Relaxed structures from a DFT study of interstitial F at the 90° Shockley partial in Ge (Fd-3m)

They can include metastable forms and reference structures, such as a clean host or a free molecule. Learned potentials proposed many of the starting structures, and made any amorphous part.

The defect in the dipole's cell (FGe576, charge +1), relaxed in r2SCAN:
577
Lattice="19.6782 -19.7375 0.0104 21.9969 19.7375 -0.0297 0 0 16.0607" pbc="T T T"
Ge 20.518 -16.858 0.019
Ge 22.797 -16.019 0.015
Ge 15.758 -13.56 0.019
Ge 22.704 -13.562 0.011
Ge 18.073 -12.733 0.017
Ge 24.981 -12.695 0.008
Ge 11.017 -10.291 0.018
Ge 18.032 -10.267 0.012
Ge 24.953 -10.254 0.004
Ge 20.353 -9.45 0.009
Ge 20.376 -6.989 0.009
Ge 27.272 -6.998 -0.004
Ge 15.733 -6.16 0.003
Ge 22.7 -6.169 0.005
Ge 29.578 -6.193 0.017
Ge 8.614 -6.145 0.01
Ge 8.529 -3.668 -0.002
Ge 15.828 -3.691 0.004
Ge 22.797 -3.709 0.005
Ge 29.611 -3.747 0.025
Ge 3.832 -2.88 0.021
Ge 18.199 -2.883 0.004
Ge 25.129 -2.889 -0.003
Ge 18.506 -0.43 0.013
Ge 1.135 0.413 0.034
Ge 20.836 0.411 -0.005
Ge 35.601 2.818 0.044
Ge 7.677 2.916 -0.005
Ge 21.114 2.865 0.013
Ge 14.353 3.02 0.017
Ge 30.635 3.593 0.031
Ge 23.449 3.701 0.028
Ge 37.884 3.714 0.015
Ge 16.654 3.766 0.005
Ge 30.669 6.092 0.018
Ge 16.718 6.203 0.007
Ge 23.603 6.162 -0.001
Ge 33.018 6.942 -0.007
Ge 19.023 7.007 0
Ge 25.948 6.976 0.005
Ge 25.982 9.445 -0.003
Ge 12.161 9.458 -0.014
Ge 19.046 9.455 0.002
Ge 14.459 10.257 0.023
Ge 21.35 10.281 -0.006
Ge 28.317 10.257 0.009
Ge 21.316 12.738 -0.008
Ge 28.292 12.737 -0.006
Ge 16.723 13.505 -0.014
Ge 23.621 13.562 -0.011
Ge 23.526 16.022 -0.012
Ge 18.903 16.83 -0.013
Ge 3.5 -0.416 0.083
Ge 7.951 0.448 0.072
Ge 14.434 12.69 0.057
Ge 31.923 -2.985 0.152
Ge 13.921 0.642 0.276
Ge 32.495 -0.646 0.687
Ge 11.601 0.649 1.304
Ge 34.805 -0.632 1.727
Ge 11.041 3.002 1.841
Ge 12.2 -6.082 1.944
Ge 12.232 -3.578 1.876
Ge 24.328 0.402 1.938
Ge 8.721 7.066 1.938
Ge 17.082 -16.855 2.038
Ge 19.368 -16.013 2.033
Ge 19.25 -13.557 2.021
Ge 26.13 -13.528 1.999
Ge 14.52 -12.793 2.02
Ge 21.55 -12.731 2.017
Ge 14.51 -10.296 2.011
Ge 21.511 -10.275 2.013
Ge 28.381 -10.251 1.983
Ge 16.849 -9.463 2.02
Ge 30.693 -9.494 2.002
Ge 9.844 -9.436 2.026
Ge 23.813 -9.441 2.013
Ge 30.685 -7.076 2.009
Ge 16.877 -6.983 2.023
Ge 23.837 -6.99 2.011
Ge 9.847 -6.926 2.012
Ge 19.222 -6.172 2.018
Ge 26.146 -6.173 2.004
Ge 5.036 -3.691 2.034
Ge 19.323 -3.705 2.022
Ge 26.235 -3.72 2.006
Ge 35.225 -3.022 2.011
Ge 21.672 -2.88 2.01
Ge 28.547 -2.917 2.042
Ge 7.357 -2.828 2.043
Ge 14.674 -2.817 1.989
Ge 28.807 -0.456 1.957
Ge 21.956 -0.425 1.991
Ge 17.481 0.423 2.042
Ge 39.378 0.416 1.99
Ge 4.274 2.884 2.015
Ge 17.703 2.88 2.021
Ge 24.654 2.854 1.993
Ge 34.19 3.532 2.001
Ge 27.055 3.644 1.982
Ge 20.02 3.707 2.022
Ge 6.516 3.767 1.98
Ge 13.268 3.899 1.997
Ge 27.134 6.126 1.994
Ge 34.176 6.053 1.995
Ge 20.141 6.163 2.008
Ge 13.298 6.304 2.011
Ge 29.496 6.921 2.038
Ge 15.607 7.038 2.014
Ge 22.463 6.995 2.007
Ge 29.513 9.426 2.013
Ge 15.611 9.465 2.026
Ge 22.499 9.456 2.005
Ge 17.904 10.281 2.009
Ge 24.821 10.279 2.003
Ge 17.867 12.724 2.009
Ge 24.797 12.746 2.001
Ge 20.154 13.553 2.002
Ge 27.117 13.578 2.002
Ge 20.057 16.003 1.995
Ge 22.335 16.844 1.994
Ge 22.025 19.306 2.005
Ge 32.971 -6.28 2.103
Ge 15.17 -0.386 2.087
Ge 4.674 0.432 2.089
Ge 31.721 2.756 2.11
Ge 32.957 -3.857 2.163
Ge 7.088 -0.357 2.197
Ge 31.102 0.351 2.412
Ge 11.736 -0.357 3.607
Ge 35.767 0.351 3.831
Ge 11.128 -2.766 3.91
Ge 38.182 -0.44 3.938
Ge 27.66 0.378 3.934
Ge 9.889 3.853 3.862
Ge 9.876 6.276 3.922
Ge 20.537 -16.853 4.035
Ge 22.809 -16.01 4.034
Ge 15.741 -13.584 4.021
Ge 22.702 -13.56 4.024
Ge 18.061 -12.75 4.024
Ge 24.987 -12.729 4.017
Ge 11.014 -10.303 4.027
Ge 18.029 -10.283 4.022
Ge 24.945 -10.286 4.015
Ge 20.35 -9.461 4.02
Ge 27.236 -9.468 3.998
Ge 13.341 -9.428 4.009
Ge 20.379 -7 4.019
Ge 27.237 -7.041 4.01
Ge 13.353 -6.924 3.985
Ge 29.546 -6.309 4.013
Ge 22.698 -6.17 4.017
Ge 8.684 -6.056 4.03
Ge 15.715 -6.131 4.027
Ge 29.572 -3.904 4.026
Ge 36.337 -3.773 4.046
Ge 22.798 -3.713 4.012
Ge 15.786 -3.65 4.035
Ge 8.67 -3.535 4.024
Ge 3.803 -2.891 4.032
Ge 18.18 -2.866 4.029
Ge 25.121 -2.89 4.007
Ge 3.482 -0.427 4.038
Ge 25.345 -0.433 3.981
Ge 1.157 0.421 4.013
Ge 20.864 0.413 4.033
Ge 28.167 2.808 4.03
Ge 35.502 2.822 3.982
Ge 14.283 2.908 3.982
Ge 21.16 2.868 4.014
Ge 7.625 3.015 4.015
Ge 16.591 3.714 4.019
Ge 23.513 3.696 4.003
Ge 37.825 3.685 3.991
Ge 16.695 6.167 4.021
Ge 23.622 6.163 4.005
Ge 33.008 6.924 4.01
Ge 19.005 6.986 4.013
Ge 25.968 6.978 3.999
Ge 12.161 7.073 4.015
Ge 19.035 9.437 4.012
Ge 12.154 9.492 4.022
Ge 26.005 9.458 4.003
Ge 14.466 10.248 4.042
Ge 21.339 10.269 4.012
Ge 28.343 10.294 4.011
Ge 21.307 12.726 4.009
Ge 28.34 12.791 4.004
Ge 16.72 13.523 4.026
Ge 23.61 13.551 4.006
Ge 23.507 16.008 4.001
Ge 18.904 16.845 4
Ge 18.492 -0.412 4.086
Ge 14.027 0.446 4.063
Ge 30.614 3.575 4.144
Ge 30.654 6.079 4.078
Ge 14.449 12.67 4.078
Ge 31.8 -3.005 4.184
Ge 8.051 0.627 4.301
Ge 31.237 -0.653 4.719
Ge 10.359 0.639 5.343
Ge 28.914 -0.652 5.742
Ge 39.358 0.407 5.944
Ge 10.92 2.981 5.872
Ge 17.043 -16.866 6.026
Ge 19.341 -16.028 6.033
Ge 19.237 -13.569 6.034
Ge 26.129 -13.512 6.04
Ge 14.567 -12.74 6.027
Ge 21.54 -12.743 6.033
Ge 14.535 -10.262 6.013
Ge 21.499 -10.287 6.03
Ge 28.389 -10.261 6
Ge 23.802 -9.461 6.022
Ge 30.687 -9.461 6.038
Ge 9.843 -9.443 6.035
Ge 16.868 -9.447 6.026
Ge 16.893 -6.978 6.022
Ge 23.818 -7.013 6.024
Ge 30.68 -7.04 6.046
Ge 9.846 -6.938 6.033
Ge 19.235 -6.169 6.024
Ge 26.123 -6.21 6.017
Ge 12.194 -6.091 6.009
Ge 26.179 -3.774 6.019
Ge 5.019 -3.713 6.028
Ge 19.338 -3.708 6.023
Ge 12.219 -3.588 5.984
Ge 28.482 -3.028 6.007
Ge 21.686 -2.879 6.021
Ge 35.171 -2.922 6.031
Ge 7.319 -2.825 6.02
Ge 34.895 -0.455 5.954
Ge 21.976 -0.426 6.031
Ge 24.311 0.417 6.009
Ge 4.281 2.897 6.03
Ge 17.692 2.873 6.024
Ge 24.633 2.869 6.021
Ge 13.228 3.744 5.999
Ge 20.021 3.698 6.01
Ge 27.011 3.686 6.016
Ge 34.33 3.667 6.025
Ge 6.528 3.791 6.044
Ge 34.245 6.142 6.011
Ge 13.267 6.189 6.007
Ge 20.14 6.159 6.018
Ge 27.116 6.155 6.018
Ge 8.737 7.045 5.957
Ge 15.572 6.993 6.029
Ge 22.466 6.983 6.013
Ge 29.469 6.966 6.045
Ge 15.593 9.433 6.046
Ge 22.499 9.445 6.015
Ge 29.503 9.454 6.027
Ge 17.895 10.249 6.021
Ge 24.822 10.264 6.011
Ge 17.87 12.691 6.018
Ge 24.791 12.731 6.009
Ge 20.149 13.554 6.014
Ge 27.109 13.558 6.011
Ge 20.061 16.012 6.011
Ge 22.343 16.849 6.009
Ge 22.045 19.315 5.983
Ge 32.977 -6.263 6.091
Ge 32.952 -3.84 6.147
Ge 14.629 -2.816 6.066
Ge 6.806 -0.387 6.13
Ge 4.505 0.43 6.069
Ge 17.308 0.428 6.092
Ge 32.003 2.798 6.131
Ge 14.884 -0.347 6.202
Ge 32.615 0.386 6.435
Ge 10.229 -0.391 7.62
Ge 27.931 0.328 7.842
Ge 10.852 -2.803 7.916
Ge 36.048 0.374 7.925
Ge 9.891 3.842 7.913
Ge 20.517 -16.857 8.045
Ge 22.796 -16.019 8.044
Ge 15.755 -13.561 8.038
Ge 22.704 -13.562 8.04
Ge 18.071 -12.734 8.043
Ge 24.981 -12.695 8.037
Ge 11.017 -10.291 8.044
Ge 18.031 -10.268 8.039
Ge 24.952 -10.254 8.033
Ge 13.354 -9.452 8.023
Ge 20.352 -9.451 8.037
Ge 27.253 -9.437 8.008
Ge 13.38 -6.964 8
Ge 20.376 -6.989 8.038
Ge 27.271 -6.999 8.024
Ge 15.733 -6.16 8.031
Ge 22.7 -6.169 8.033
Ge 29.576 -6.194 8.049
Ge 8.614 -6.144 8.038
Ge 36.324 -3.794 8.014
Ge 8.53 -3.668 8.029
Ge 15.828 -3.691 8.031
Ge 22.798 -3.708 8.034
Ge 18.199 -2.883 8.029
Ge 25.131 -2.888 8.025
Ge 18.505 -0.43 8.035
Ge 25.503 -0.444 7.954
Ge 38.351 -0.44 7.987
Ge 20.835 0.412 8.01
Ge 28.223 2.791 7.972
Ge 35.58 2.817 8.007
Ge 7.677 2.916 8.027
Ge 21.122 2.865 8.022
Ge 14.353 3.019 8.046
Ge 23.46 3.701 8.007
Ge 37.867 3.713 8.017
Ge 16.654 3.766 8.031
Ge 30.668 6.098 8.031
Ge 16.718 6.202 8.036
Ge 23.606 6.162 8.028
Ge 9.868 6.263 7.966
Ge 33.017 6.941 8.015
Ge 12.165 7.038 8.009
Ge 19.024 7.007 8.027
Ge 25.951 6.976 8.024
Ge 25.983 9.445 8.026
Ge 12.16 9.459 8.017
Ge 19.047 9.454 8.031
Ge 21.35 10.281 8.022
Ge 28.318 10.259 8.036
Ge 21.317 12.738 8.021
Ge 28.292 12.738 8.026
Ge 16.721 13.509 8.017
Ge 23.621 13.562 8.018
Ge 23.527 16.022 8.017
Ge 18.899 16.831 8.016
Ge 29.608 -3.747 8.057
Ge 3.832 -2.88 8.051
Ge 3.5 -0.416 8.113
Ge 1.135 0.413 8.062
Ge 7.952 0.448 8.103
Ge 30.64 3.601 8.065
Ge 14.458 10.258 8.055
Ge 14.433 12.691 8.089
Ge 31.916 -2.978 8.188
Ge 13.92 0.642 8.304
Ge 32.474 -0.632 8.721
Ge 11.602 0.649 9.335
Ge 34.792 -0.622 9.759
Ge 12.232 -3.577 9.905
Ge 11.043 3.001 9.872
Ge 26.968 3.663 9.931
Ge 17.069 -16.855 10.05
Ge 19.248 -13.558 10.048
Ge 26.13 -13.528 10.029
Ge 14.535 -12.786 10.047
Ge 21.549 -12.733 10.045
Ge 14.515 -10.291 10.039
Ge 21.509 -10.276 10.041
Ge 28.38 -10.249 10.013
Ge 16.852 -9.461 10.049
Ge 30.693 -9.493 10.033
Ge 23.812 -9.443 10.042
Ge 30.685 -7.074 10.04
Ge 23.835 -6.992 10.04
Ge 9.847 -6.924 10.042
Ge 19.22 -6.174 10.047
Ge 26.147 -6.177 10.032
Ge 12.201 -6.081 9.972
Ge 19.315 -3.708 10.049
Ge 26.232 -3.724 10.034
Ge 35.221 -3.013 10.041
Ge 21.662 -2.887 10.036
Ge 14.676 -2.817 10.017
Ge 21.933 -0.43 10.012
Ge 28.798 -0.444 9.984
Ge 24.3 0.384 9.954
Ge 39.378 0.417 10.016
Ge 24.584 2.845 10.006
Ge 4.271 2.885 10.045
Ge 17.706 2.879 10.044
Ge 34.273 3.542 10.006
Ge 20.025 3.705 10.037
Ge 6.514 3.768 10.011
Ge 13.27 3.898 10.028
Ge 27.125 6.14 10.029
Ge 34.193 6.065 10.013
Ge 20.14 6.162 10.036
Ge 13.299 6.303 10.041
Ge 29.5 6.922 10.049
Ge 15.608 7.036 10.044
Ge 22.459 6.995 10.031
Ge 8.72 7.067 9.968
Ge 29.511 9.43 10.044
Ge 22.498 9.456 10.033
Ge 17.904 10.28 10.038
Ge 24.819 10.28 10.03
Ge 17.867 12.724 10.037
Ge 24.796 12.747 10.03
Ge 20.154 13.553 10.031
Ge 27.117 13.578 10.032
Ge 20.057 16.003 10.023
Ge 22.335 16.844 10.023
Ge 22.025 19.307 10.033
Ge 19.359 -16.014 10.054
Ge 9.847 -9.434 10.053
Ge 16.876 -6.982 10.051
Ge 32.97 -6.276 10.135
Ge 5.036 -3.69 10.065
Ge 28.549 -2.915 10.077
Ge 7.357 -2.828 10.074
Ge 15.171 -0.386 10.114
Ge 4.674 0.433 10.119
Ge 17.483 0.422 10.067
Ge 31.845 2.75 10.074
Ge 15.612 9.463 10.056
Ge 32.955 -3.85 10.195
Ge 7.088 -0.357 10.228
Ge 31.094 0.373 10.467
Ge 11.738 -0.357 11.638
Ge 11.13 -2.766 11.94
Ge 35.776 0.349 11.861
Ge 9.889 3.854 11.893
Ge 24.985 -12.729 12.047
Ge 24.944 -10.286 12.046
Ge 20.346 -9.47 12.05
Ge 27.236 -9.467 12.028
Ge 13.359 -9.413 12.039
Ge 20.366 -7.013 12.049
Ge 27.236 -7.04 12.04
Ge 13.359 -6.913 12.016
Ge 29.546 -6.307 12.044
Ge 22.682 -6.195 12.047
Ge 22.76 -3.748 12.042
Ge 25.074 -2.959 12.037
Ge 25.233 -0.524 12.006
Ge 38.189 -0.44 11.967
Ge 27.53 0.214 11.957
Ge 1.156 0.422 12.042
Ge 35.532 2.821 12.019
Ge 14.289 2.908 12.012
Ge 21.138 2.865 12.043
Ge 7.624 3.015 12.045
Ge 16.599 3.712 12.048
Ge 23.48 3.7 12.032
Ge 37.845 3.688 12.021
Ge 23.608 6.166 12.035
Ge 9.876 6.277 11.952
Ge 19.005 6.984 12.043
Ge 25.952 6.985 12.028
Ge 33.065 6.965 12.04
Ge 12.162 7.072 12.045
Ge 19.036 9.435 12.041
Ge 26 9.464 12.033
Ge 21.339 10.269 12.042
Ge 28.341 10.293 12.042
Ge 21.307 12.726 12.039
Ge 28.34 12.792 12.035
Ge 23.609 13.552 12.035
Ge 23.506 16.009 12.03
Ge 18.907 16.845 12.029
Ge 20.527 -16.852 12.062
Ge 22.803 -16.01 12.063
Ge 15.747 -13.583 12.052
Ge 22.699 -13.56 12.054
Ge 18.064 -12.751 12.054
Ge 11.033 -10.271 12.057
Ge 18.027 -10.287 12.052
Ge 8.684 -6.057 12.061
Ge 15.72 -6.126 12.057
Ge 29.573 -3.901 12.061
Ge 36.34 -3.772 12.072
Ge 15.786 -3.646 12.065
Ge 8.671 -3.535 12.054
Ge 3.802 -2.89 12.062
Ge 18.178 -2.866 12.06
Ge 3.481 -0.425 12.067
Ge 18.487 -0.413 12.116
Ge 14.031 0.446 12.094
Ge 20.856 0.409 12.063
Ge 27.569 2.645 12.059
Ge 16.696 6.165 12.05
Ge 30.694 6.174 12.107
Ge 12.155 9.491 12.052
Ge 14.467 10.247 12.071
Ge 14.451 12.669 12.106
Ge 16.721 13.523 12.054
Ge 31.798 -2.994 12.218
Ge 31.192 3.752 12.191
Ge 8.051 0.627 12.331
F 29.503 2.777 12.311
Ge 31.218 -0.639 12.76
Ge 10.36 0.639 13.373
Ge 28.895 -0.64 13.785
Ge 10.922 2.981 13.901
Ge 14.544 -10.251 14.047
Ge 28.388 -10.26 14.031
Ge 12.194 -6.091 14.041
Ge 12.219 -3.588 14.016
Ge 28.479 -3.025 14.038
Ge 34.913 -0.465 13.983
Ge 24.285 0.397 14.048
Ge 39.361 0.407 13.975
Ge 13.231 3.743 14.029
Ge 13.267 6.189 14.037
Ge 27.099 6.167 14.044
Ge 8.736 7.046 13.987
Ge 22.461 6.984 14.048
Ge 22.497 9.446 14.046
Ge 24.819 10.265 14.045
Ge 17.871 12.69 14.047
Ge 24.79 12.732 14.04
Ge 20.15 13.554 14.045
Ge 27.109 13.559 14.041
Ge 20.063 16.011 14.041
Ge 22.344 16.849 14.039
Ge 22.047 19.316 14.013
Ge 17.042 -16.866 14.069
Ge 19.34 -16.029 14.069
Ge 19.236 -13.569 14.067
Ge 26.128 -13.512 14.07
Ge 14.588 -12.726 14.062
Ge 21.539 -12.744 14.064
Ge 21.498 -10.288 14.062
Ge 23.801 -9.462 14.054
Ge 30.687 -9.461 14.068
Ge 9.843 -9.444 14.069
Ge 16.875 -9.442 14.058
Ge 16.894 -6.975 14.054
Ge 23.816 -7.016 14.057
Ge 30.682 -7.04 14.076
Ge 9.845 -6.937 14.065
Ge 32.979 -6.264 14.118
Ge 19.233 -6.17 14.056
Ge 26.123 -6.214 14.05
Ge 26.175 -3.779 14.053
Ge 5.018 -3.712 14.058
Ge 19.331 -3.71 14.056
Ge 21.675 -2.887 14.055
Ge 35.18 -2.93 14.061
Ge 7.319 -2.825 14.051
Ge 14.63 -2.816 14.099
Ge 21.954 -0.434 14.069
Ge 4.504 0.43 14.099
Ge 17.31 0.427 14.127
Ge 4.278 2.898 14.059
Ge 17.692 2.872 14.06
Ge 24.541 2.859 14.077
Ge 20.021 3.697 14.052
Ge 26.892 3.704 14.132
Ge 34.448 3.694 14.102
Ge 6.526 3.791 14.073
Ge 20.136 6.159 14.051
Ge 34.271 6.163 14.056
Ge 15.573 6.991 14.059
Ge 29.468 6.957 14.098
Ge 15.594 9.431 14.076
Ge 29.499 9.451 14.057
Ge 17.896 10.248 14.05
Ge 32.958 -3.841 14.173
Ge 6.806 -0.386 14.16
Ge 14.886 -0.347 14.234
Ge 32.164 2.811 14.269
Ge 32.638 0.365 14.462
Ge 10.229 -0.391 15.65
Ge 10.851 -2.803 15.947
Ge 27.923 0.331 15.885
Ge 9.891 3.841 15.941
Ge 27.254 -9.437 16.04
Ge 13.38 -6.964 16.032
Ge 36.33 -3.799 16.046
Ge 25.499 -0.444 15.99
Ge 38.357 -0.441 16.019
Ge 36.056 0.374 15.959
Ge 28.213 2.791 16.009
Ge 9.868 6.263 15.996
Ge 12.165 7.038 16.039
Ge 13.354 -9.451 16.056
